Relaxed structures from a DFT study of an adlayer of BH on Mo(111)

They can include metastable forms and reference structures, such as a clean host or a free molecule. Learned potentials proposed many of the starting structures, and made any amorphous part.

A slab (B27H27Mo84), relaxed in rev-vdW-DF2 with the first 42 atoms held:
138
Lattice="11.7814 0 0 -5.8907 10.203 0 0 0 27.5" pbc="T T F"
Mo 9.257 0.486 6
Mo 1.683 1.943 6
Mo 5.891 3.401 6
Mo -1.683 4.859 6
Mo 2.525 6.316 6
Mo 6.732 7.774 6
Mo -0.841 9.231 6
Mo 6.732 0.972 6.909
Mo -0.841 2.429 6.909
Mo 3.366 3.887 6.909
Mo 7.574 5.344 6.909
Mo 0 6.802 6.909
Mo 4.208 8.26 6.909
Mo -3.366 9.717 6.909
Mo 0 0 7.818
Mo 4.208 1.458 7.818
Mo 8.415 2.915 7.818
Mo 0.842 4.373 7.818
Mo 5.049 5.83 7.818
Mo -2.525 7.288 7.818
Mo 1.683 8.745 7.818
Mo 9.257 0.486 8.727
Mo 1.683 1.943 8.727
Mo 5.891 3.401 8.727
Mo -1.683 4.859 8.727
Mo 2.525 6.316 8.727
Mo 6.732 7.774 8.727
Mo -0.841 9.231 8.727
Mo 6.732 0.972 9.636
Mo -0.841 2.429 9.636
Mo 3.366 3.887 9.636
Mo 7.574 5.344 9.636
Mo 0 6.802 9.636
Mo 4.208 8.26 9.636
Mo -3.366 9.717 9.636
Mo 0 0 10.545
Mo 4.208 1.458 10.545
Mo 8.415 2.915 10.545
Mo 0.842 4.373 10.545
Mo 5.049 5.83 10.545
Mo -2.525 7.288 10.545
Mo 1.683 8.745 10.545
Mo 9.255 0.477 11.472
Mo 1.688 1.943 11.489
Mo 5.882 3.403 11.47
Mo -1.67 4.858 11.472
Mo 2.514 6.316 11.506
Mo 6.737 7.771 11.475
Mo -0.838 9.222 11.493
Mo 6.732 0.96 12.342
Mo 7.586 5.343 12.342
Mo -0.846 2.422 12.372
Mo 3.341 3.9 12.373
Mo 0.01 6.794 12.386
Mo 4.196 8.254 12.36
Mo -3.344 9.712 12.373
Mo 8.425 2.914 13.243
Mo 4.194 1.462 13.277
Mo 0.839 4.344 13.323
Mo 5.037 5.831 13.269
Mo -2.514 7.287 13.276
Mo 1.682 8.74 13.304
Mo -5.865 10.184 13.26
Mo 5.854 3.423 14.129
Mo 6.745 7.77 14.146
Mo 9.241 0.488 14.206
Mo 1.69 1.927 14.195
Mo -1.657 4.867 14.211
Mo -0.835 9.225 14.237
Mo 2.525 6.327 14.293
Mo 6.718 1.036 14.93
Mo -0.813 2.36 15.012
Mo 7.575 5.344 14.979
Mo -0.014 6.773 15
Mo 4.238 8.311 15.003
Mo 3.346 3.869 15.055
Mo -3.377 9.746 15.091
Mo 8.365 3.034 15.899
Mo 5.088 5.803 16.018
Mo -2.583 7.333 16.005
Mo -5.783 10.145 16.016
Mo 4.223 1.483 16.051
Mo 1.681 8.809 16.095
Mo 0.86 4.291 16.157
B -2.355 5.068 16.434
B 3.77 10.117 16.404
B -0.215 9.947 16.51
B 8.34 0.855 16.617
B -0.585 8.214 16.642
B -1.372 3.731 16.745
B 2.901 5.412 16.727
B 7.021 6.775 16.729
B 3.269 7.162 16.67
B 6.348 2.474 16.794
B 4.914 3.495 16.84
B 6.52 4.221 16.811
H 0.243 5.997 16.769
B 1.567 6.54 16.781
B 5.716 7.949 16.755
B -4.39 8.461 16.833
B -1.811 9.458 16.823
B 0.711 2.111 16.873
B 2.398 2.634 16.88
B 2.006 0.928 17.044
H 10.49 0.173 17.338
H -2.282 5.972 17.332
H 0.714 9.79 17.417
B 7.767 1.988 17.866
H -1.484 3.096 17.939
H 7.951 0.741 17.996
H 6.463 1.919 18.038
H 0.062 1.991 18.05
B 3.837 2.611 18.022
B -0.196 3.278 17.985
B 6.32 5.601 17.973
B -1.674 8.176 18.044
H 2.655 3.127 18.149
H 4.476 3.741 18.124
H 7.002 4.508 18.086
H 3.118 5.22 18.124
H 7.345 6.355 18.057
B 2.186 7.441 18.131
H 3.466 7.375 18.084
H -0.42 8.011 18.144
B 6.27 9.021 18.084
H 2.193 0.545 18.171
H 5.446 8.02 18.152
H -1.93 9.43 18.242
B 1.924 5.686 18.26
H -4.297 8.622 18.251
H 8.221 2.529 18.839
H 5.63 5.745 18.949
H -2.244 7.544 18.887
H 1.84 8.292 18.901
H 4.083 1.976 19.011
H 5.995 9.771 18.973
H 0.029 3.652 19.097
H 1.336 5.113 19.114

A slab (B28H28Mo84), relaxed in rev-vdW-DF2 with the first 42 atoms held:
140
Lattice="11.7814 0 0 -5.8907 10.203 0 0 0 27.5" pbc="T T F"
Mo 9.257 0.486 6
Mo 1.683 1.943 6
Mo 5.891 3.401 6
Mo -1.683 4.859 6
Mo 2.525 6.316 6
Mo 6.732 7.774 6
Mo -0.841 9.231 6
Mo 6.732 0.972 6.909
Mo -0.841 2.429 6.909
Mo 3.366 3.887 6.909
Mo 7.574 5.344 6.909
Mo 0 6.802 6.909
Mo 4.208 8.26 6.909
Mo -3.366 9.717 6.909
Mo 0 0 7.818
Mo 4.208 1.458 7.818
Mo 8.415 2.915 7.818
Mo 0.842 4.373 7.818
Mo 5.049 5.83 7.818
Mo -2.525 7.288 7.818
Mo 1.683 8.745 7.818
Mo 9.257 0.486 8.727
Mo 1.683 1.943 8.727
Mo 5.891 3.401 8.727
Mo -1.683 4.859 8.727
Mo 2.525 6.316 8.727
Mo 6.732 7.774 8.727
Mo -0.841 9.231 8.727
Mo 6.732 0.972 9.636
Mo -0.841 2.429 9.636
Mo 3.366 3.887 9.636
Mo 7.574 5.344 9.636
Mo 0 6.802 9.636
Mo 4.208 8.26 9.636
Mo -3.366 9.717 9.636
Mo 0 0 10.545
Mo 4.208 1.458 10.545
Mo 8.415 2.915 10.545
Mo 0.842 4.373 10.545
Mo 5.049 5.83 10.545
Mo -2.525 7.288 10.545
Mo 1.683 8.745 10.545
Mo 1.69 1.963 11.436
Mo 6.723 7.764 11.422
Mo -0.834 9.209 11.443
Mo 9.263 0.499 11.491
Mo 5.891 3.403 11.458
Mo -1.666 4.859 11.452
Mo 2.514 6.312 11.493
Mo -3.365 9.703 12.325
Mo 6.748 0.973 12.367
Mo -0.845 2.451 12.407
Mo 3.358 3.901 12.406
Mo 7.578 5.329 12.356
Mo 0.029 6.787 12.408
Mo 4.187 8.262 12.377
Mo 4.193 1.407 13.23
Mo 0.002 0.048 13.268
Mo 8.428 2.936 13.261
Mo 0.852 4.397 13.341
Mo 5.031 5.803 13.31
Mo -2.515 7.253 13.283
Mo 1.672 8.745 13.295
Mo 6.754 7.771 14.018
Mo 1.691 1.891 14.087
Mo -0.83 9.169 14.101
Mo 5.896 3.425 14.194
Mo -1.679 4.898 14.186
Mo 9.275 0.592 14.267
Mo 2.518 6.348 14.383
Mo 6.721 1.066 14.977
Mo 4.259 8.409 15.011
Mo -3.395 9.633 15.126
Mo 3.444 3.642 15.153
Mo 7.568 5.292 15.164
Mo -0.791 2.527 15.263
Mo -0.095 6.749 15.276
Mo 4.22 1.114 15.941
Mo 5.034 6.145 15.928
Mo 8.442 3 16.045
Mo 1.036 4.245 16.012
Mo 1.685 8.885 15.995
Mo -0.013 0.087 16.058
B 2.038 1.84 16.232
Mo -2.855 7.268 16.23
B 6.522 7.934 16.201
B -1.244 8.985 16.293
B 3.01 5.317 16.438
B 5.226 3.028 16.476
B -1.854 4.838 16.452
B 8.333 0.787 16.553
B 3.689 9.858 16.645
H 7.175 4.232 16.743
B 2.89 7.016 16.736
B -0.14 10.057 17.109
B 6.928 6.579 17.198
H 6.219 8.845 17.247
B -4.146 8.974 17.242
B 2.374 0.442 17.272
B 4.541 4.397 17.328
H -2.116 5.748 17.328
H 4.048 7.241 17.291
H -1.58 8.201 17.273
B 6.226 4.996 17.378
B 0.384 5.92 17.368
B 1.099 7.405 17.406
H 1.71 1.598 17.479
B -0.77 1.71 17.502
B -1.721 3.313 17.497
H 2.536 5.936 17.485
B 5.834 1.658 17.554
B 7.527 1.84 17.744
B -0.055 3.219 17.759
H 8.015 0.696 17.918
B 4.379 2.562 17.87
B 10.652 0.05 18.05
H 3.636 9.628 18.042
B 0.919 9.022 18.158
H 0.268 2.085 18.308
B 8.511 3.217 18.345
B 0.645 4.585 18.345
B -3.761 7.517 18.293
H 2.871 0.412 18.375
H 4.076 4.625 18.419
H -0.215 9.586 18.44
H 10.245 1.216 18.528
H 3.384 2.517 18.515
H 6.429 4.7 18.517
H -0.294 5.557 18.469
H 6.861 6.923 18.509
H 0.56 7.83 18.588
H -4.271 8.719 18.556
H 5.281 2.035 18.72
H 9.695 3.277 18.832
H 8.039 4.151 18.906
H 8.062 2.139 18.968
H 1.696 9.424 18.99
H 5.347 9.719 18.957
H 1.428 4.677 19.257
H -3.092 7.317 19.268

A slab (B28H28Mo84), relaxed in rev-vdW-DF2 with the first 42 atoms held:
140
Lattice="11.7814 0 0 -5.8907 10.203 0 0 0 27.5" pbc="T T F"
Mo 9.257 0.486 6
Mo 1.683 1.943 6
Mo 5.891 3.401 6
Mo -1.683 4.859 6
Mo 2.525 6.316 6
Mo 6.732 7.774 6
Mo -0.841 9.231 6
Mo 6.732 0.972 6.909
Mo -0.841 2.429 6.909
Mo 3.366 3.887 6.909
Mo 7.574 5.344 6.909
Mo 0 6.802 6.909
Mo 4.208 8.26 6.909
Mo -3.366 9.717 6.909
Mo 0 0 7.818
Mo 4.208 1.458 7.818
Mo 8.415 2.915 7.818
Mo 0.842 4.373 7.818
Mo 5.049 5.83 7.818
Mo -2.525 7.288 7.818
Mo 1.683 8.745 7.818
Mo 9.257 0.486 8.727
Mo 1.683 1.943 8.727
Mo 5.891 3.401 8.727
Mo -1.683 4.859 8.727
Mo 2.525 6.316 8.727
Mo 6.732 7.774 8.727
Mo -0.841 9.231 8.727
Mo 6.732 0.972 9.636
Mo -0.841 2.429 9.636
Mo 3.366 3.887 9.636
Mo 7.574 5.344 9.636
Mo 0 6.802 9.636
Mo 4.208 8.26 9.636
Mo -3.366 9.717 9.636
Mo 0 0 10.545
Mo 4.208 1.458 10.545
Mo 8.415 2.915 10.545
Mo 0.842 4.373 10.545
Mo 5.049 5.83 10.545
Mo -2.525 7.288 10.545
Mo 1.683 8.745 10.545
Mo 1.695 1.952 11.434
Mo -1.667 4.865 11.442
Mo 6.717 7.761 11.422
Mo 9.263 0.491 11.485
Mo 5.883 3.405 11.463
Mo 2.516 6.312 11.486
Mo -0.838 9.216 11.45
Mo -3.357 9.709 12.33
Mo 6.734 0.983 12.373
Mo -0.839 2.454 12.377
Mo 3.354 3.904 12.424
Mo 7.571 5.32 12.363
Mo 0.034 6.789 12.407
Mo 4.183 8.252 12.385
Mo 8.419 2.928 13.23
Mo 0.014 0.026 13.259
Mo 4.204 1.434 13.252
Mo 0.862 4.39 13.318
Mo 5.014 5.793 13.317
Mo -2.518 7.264 13.28
Mo 1.669 8.747 13.297
Mo 6.75 7.771 14.033
Mo 1.692 1.909 14.095
Mo -0.818 9.165 14.111
Mo 9.277 0.568 14.226
Mo -1.669 4.901 14.163
Mo 5.88 3.439 14.263
Mo 2.497 6.338 14.38
Mo 6.734 1.089 15.014
Mo 4.277 8.408 15.028
Mo -0.797 2.466 15.145
Mo 7.572 5.252 15.123
Mo -3.386 9.663 15.111
Mo 3.423 3.606 15.308
Mo -0.124 6.733 15.264
Mo 4.24 1.144 15.912
Mo 8.577 3.011 15.945
Mo 5.004 6.101 15.935
Mo -0.013 0.105 16.039
Mo 0.929 4.25 16.035
Mo 1.709 8.899 15.975
B 2.034 1.759 16.241
Mo -2.909 7.224 16.232
B 6.535 7.815 16.219
B -1.343 9.008 16.295
B 2.892 5.38 16.426
B -1.714 4.932 16.461
B 8.337 0.807 16.555
B 2.868 7.067 16.655
B 3.702 9.899 16.658
B 5.433 3.369 16.753
B -0.152 10.057 17.037
H 6.611 3.918 17.113
B 6.901 6.41 17.217
H 4.061 7.282 17.186
H 6.234 8.763 17.217
B -4.173 8.901 17.249
B 2.378 0.364 17.278
H -2.153 5.806 17.327
H -1.65 8.226 17.274
B 4.208 4.51 17.416
B 0.308 5.93 17.374
B 1.007 7.441 17.359
H 1.687 1.503 17.49
B -0.774 1.819 17.474
B -1.658 3.4 17.478
H 2.431 6.127 17.474
B 7.485 1.93 17.63
B 4.127 2.685 17.576
B 5.955 4.933 17.637
B 5.738 1.712 17.684
H 7.971 0.786 17.892
B 10.661 0.141 18.044
B -0.028 3.278 17.953
B 0.901 9.053 18.113
H 3.658 9.692 18.062
B 8.477 3.306 18.236
B -3.793 7.431 18.298
H 2.935 0.356 18.351
H 0.298 2.116 18.36
B 0.677 4.657 18.44
H -0.219 9.651 18.366
H 10.236 1.285 18.507
H 3.415 2.547 18.517
H 3.733 4.762 18.49
H -0.291 5.601 18.534
H 6.846 6.828 18.517
H 0.487 7.887 18.548
H -4.312 8.634 18.564
H 7.973 4.279 18.692
H 9.63 3.392 18.785
H 6.07 4.819 18.827
H 5.422 1.59 18.855
H 8.011 2.273 18.884
H 5.397 9.824 18.931
H 1.668 9.441 18.959
H 1.535 4.874 19.256
H -3.111 7.242 19.268

A slab (B28H28Mo84), relaxed in rev-vdW-DF2 with the first 42 atoms held:
140
Lattice="11.7814 0 0 -5.8907 10.203 0 0 0 27.5" pbc="T T F"
Mo 9.257 0.486 6
Mo 1.683 1.943 6
Mo 5.891 3.401 6
Mo -1.683 4.859 6
Mo 2.525 6.316 6
Mo 6.732 7.774 6
Mo -0.841 9.231 6
Mo 6.732 0.972 6.909
Mo -0.841 2.429 6.909
Mo 3.366 3.887 6.909
Mo 7.574 5.344 6.909
Mo 0 6.802 6.909
Mo 4.208 8.26 6.909
Mo -3.366 9.717 6.909
Mo 0 0 7.818
Mo 4.208 1.458 7.818
Mo 8.415 2.915 7.818
Mo 0.842 4.373 7.818
Mo 5.049 5.83 7.818
Mo -2.525 7.288 7.818
Mo 1.683 8.745 7.818
Mo 9.257 0.486 8.727
Mo 1.683 1.943 8.727
Mo 5.891 3.401 8.727
Mo -1.683 4.859 8.727
Mo 2.525 6.316 8.727
Mo 6.732 7.774 8.727
Mo -0.841 9.231 8.727
Mo 6.732 0.972 9.636
Mo -0.841 2.429 9.636
Mo 3.366 3.887 9.636
Mo 7.574 5.344 9.636
Mo 0 6.802 9.636
Mo 4.208 8.26 9.636
Mo -3.366 9.717 9.636
Mo 0 0 10.545
Mo 4.208 1.458 10.545
Mo 8.415 2.915 10.545
Mo 0.842 4.373 10.545
Mo 5.049 5.83 10.545
Mo -2.525 7.288 10.545
Mo 1.683 8.745 10.545
Mo 1.677 1.957 11.444
Mo 5.893 3.398 11.444
Mo 6.724 7.772 11.41
Mo -0.827 9.215 11.433
Mo 9.264 0.504 11.499
Mo -1.673 4.851 11.474
Mo 2.504 6.302 11.488
Mo 7.579 5.326 12.335
Mo -3.366 9.714 12.32
Mo 6.76 0.984 12.361
Mo -0.86 2.447 12.435
Mo 3.345 3.888 12.413
Mo 0.027 6.77 12.4
Mo 4.188 8.264 12.387
Mo 4.195 1.417 13.233
Mo -0.004 0.047 13.292
Mo 8.438 2.935 13.314
Mo 5.022 5.798 13.273
Mo -2.491 7.263 13.262
Mo 1.693 8.757 13.278
Mo 0.822 4.366 13.362
Mo 6.761 7.791 13.987
Mo 1.67 1.89 14.097
Mo -0.824 9.19 14.079
Mo 5.872 3.426 14.166
Mo 9.28 0.565 14.303
Mo -1.699 4.888 14.254
Mo 2.525 6.307 14.368
Mo 6.734 1.067 14.975
Mo 7.53 5.351 15.03
Mo 4.258 8.363 15.019
Mo -3.341 9.637 15.121
Mo 3.457 3.602 15.192
Mo -0.035 6.875 15.177
Mo -0.925 2.524 15.555
Mo 5.058 6.059 15.879
Mo 4.304 1.127 15.969
Mo 0.975 4.194 16.005
Mo 1.687 8.877 16.007
Mo 0.045 0.012 16.083
B 2.075 1.773 16.23
Mo 8.163 3.056 16.176
Mo -2.818 7.259 16.178
B 6.581 7.808 16.159
B -1.175 8.993 16.294
B 2.983 5.29 16.43
B -1.194 5.462 16.377
B 5.505 3.178 16.503
B 8.335 0.797 16.596
B 3.706 9.852 16.63
B 2.88 6.985 16.677
B 7.017 6.407 17.111
B 6.359 4.716 17.212
H -2.119 5.678 17.22
H 4.076 7.267 17.15
H 6.219 8.74 17.207
B -4.133 8.885 17.211
B -0.087 10.053 17.154
B 2.386 0.385 17.277
B 4.538 4.402 17.347
B 0.241 5.868 17.32
B 1.061 7.354 17.337
H -1.562 8.232 17.26
H 1.746 1.573 17.478
B 9.986 2.819 17.548
H 2.55 6.012 17.507
B 5.847 1.651 17.612
H 8.037 4.107 17.632
B -0.717 1.482 17.676
B 4.407 2.603 17.78
B -0.124 3.177 17.794
B 7.506 1.774 17.903
H 8.119 0.68 17.975
H 3.641 9.533 18
B 4.838 10 18.058
B -3.736 7.398 18.234
B 0.953 8.96 18.17
B 0.779 4.533 18.273
H 2.877 0.353 18.383
H 0.249 2.046 18.445
H 3.389 2.547 18.399
B 8.584 3.149 18.403
H -1.161 3.709 18.359
H 6.49 4.65 18.416
H 4.203 4.761 18.447
H 6.9 6.757 18.418
H 0.531 7.777 18.544
H -4.279 8.589 18.519
H -0.15 9.589 18.476
H -0.13 5.544 18.553
H 10.352 0.969 18.664
H 5.262 2.152 18.724
H 5.323 9.314 18.919
H 1.748 9.299 19.01
H 7.906 2.11 19.066
H 1.629 4.59 19.122
H -3.055 7.198 19.203
H 8.589 3.848 19.392

A slab (B28H28Mo84), relaxed in rev-vdW-DF2 with the first 42 atoms held:
140
Lattice="11.7814 0 0 -5.8907 10.203 0 0 0 27.5" pbc="T T F"
Mo 9.257 0.486 6
Mo 1.683 1.943 6
Mo 5.891 3.401 6
Mo -1.683 4.859 6
Mo 2.525 6.316 6
Mo 6.732 7.774 6
Mo -0.841 9.231 6
Mo 6.732 0.972 6.909
Mo -0.841 2.429 6.909
Mo 3.366 3.887 6.909
Mo 7.574 5.344 6.909
Mo 0 6.802 6.909
Mo 4.208 8.26 6.909
Mo -3.366 9.717 6.909
Mo 0 0 7.818
Mo 4.208 1.458 7.818
Mo 8.415 2.915 7.818
Mo 0.842 4.373 7.818
Mo 5.049 5.83 7.818
Mo -2.525 7.288 7.818
Mo 1.683 8.745 7.818
Mo 9.257 0.486 8.727
Mo 1.683 1.943 8.727
Mo 5.891 3.401 8.727
Mo -1.683 4.859 8.727
Mo 2.525 6.316 8.727
Mo 6.732 7.774 8.727
Mo -0.841 9.231 8.727
Mo 6.732 0.972 9.636
Mo -0.841 2.429 9.636
Mo 3.366 3.887 9.636
Mo 7.574 5.344 9.636
Mo 0 6.802 9.636
Mo 4.208 8.26 9.636
Mo -3.366 9.717 9.636
Mo 0 0 10.545
Mo 4.208 1.458 10.545
Mo 8.415 2.915 10.545
Mo 0.842 4.373 10.545
Mo 5.049 5.83 10.545
Mo -2.525 7.288 10.545
Mo 1.683 8.745 10.545
Mo 1.702 1.953 11.43
Mo -1.67 4.865 11.436
Mo 6.726 7.756 11.423
Mo 9.247 0.477 11.479
Mo 5.876 3.406 11.473
Mo 2.514 6.312 11.489
Mo -0.828 9.22 11.477
Mo -0.844 2.446 12.319
Mo -3.345 9.711 12.329
Mo 6.719 0.984 12.387
Mo 3.349 3.908 12.441
Mo 7.566 5.312 12.377
Mo 0.033 6.781 12.407
Mo 4.186 8.244 12.357
Mo 0.031 0.026 13.217
Mo 8.411 2.91 13.227
Mo 4.202 1.464 13.286
Mo 0.86 4.386 13.316
Mo 5.005 5.795 13.316
Mo -2.495 7.264 13.299
Mo 1.667 8.724 13.338
Mo 6.787 7.758 14.024
Mo 1.685 1.929 14.09
Mo -1.682 4.87 14.138
Mo 9.235 0.533 14.213
Mo -0.817 9.158 14.162
Mo 5.855 3.439 14.292
Mo 2.458 6.322 14.403
Mo -0.825 2.434 14.94
Mo 4.368 8.434 14.97
Mo 6.728 1.082 15.065
Mo 7.603 5.249 15.121
Mo -3.411 9.713 15.094
Mo -0.107 6.688 15.348
Mo 3.329 3.715 15.395
Mo 4.187 1.224 15.914
Mo 8.63 2.946 15.948
Mo 5.029 6.049 15.91
Mo -0.006 0.156 15.999
Mo 0.796 4.19 16.14
Mo 1.713 8.858 16.07
Mo -2.927 7.272 16.231
B 6.488 7.821 16.217
B 2.002 1.845 16.289
B 3.226 7.219 16.35
B -1.463 9.1 16.332
B -1.775 5.009 16.39
B 8.313 0.782 16.601
B 3.728 9.93 16.624
B 2.813 5.573 16.66
B 5.372 3.51 16.752
B -0.213 10.112 16.998
B -0.975 1.945 17.229
H 6.565 3.917 17.245
B 6.878 6.449 17.232
H 6.204 8.813 17.202
B -4.215 8.947 17.233
B 2.347 0.416 17.278
H -2.031 5.922 17.287
B 0.496 7.499 17.311
H 2.725 7.953 17.31
H -1.809 8.342 17.317
B -1.562 3.581 17.388
H 1.541 1.496 17.497
B 4.167 4.599 17.495
B 1.012 5.906 17.523
B 7.474 1.941 17.635
B 4.084 2.767 17.573
B 5.714 1.777 17.662
B 5.952 4.969 17.701
H 2.273 6.217 17.773
H 7.934 0.789 17.946
B 10.659 0.306 17.988
H 3.747 9.722 18.027
B 8.43 3.343 18.086
B 0.689 9.021 18.126
H 10.106 1.388 18.345
B -0.149 3.231 18.327
B -3.823 7.48 18.295
H -0.277 9.862 18.34
H 2.876 0.397 18.364
B 1.02 4.397 18.429
H -0.088 7.952 18.419
H 3.411 2.601 18.538
H 6.822 6.876 18.526
H -4.341 8.685 18.549
H 3.756 4.819 18.601
H -1.194 3.967 18.657
H 5.411 1.651 18.837
H 8.1 2.321 18.847
H 8.271 4.286 18.801
H 0.598 5.619 18.771
H 6.08 4.858 18.892
H 5.449 10.112 18.899
H 0.041 2.358 19.135
H 1.996 4.214 19.096
H 1.399 9.214 19.081
H -3.137 7.305 19.265
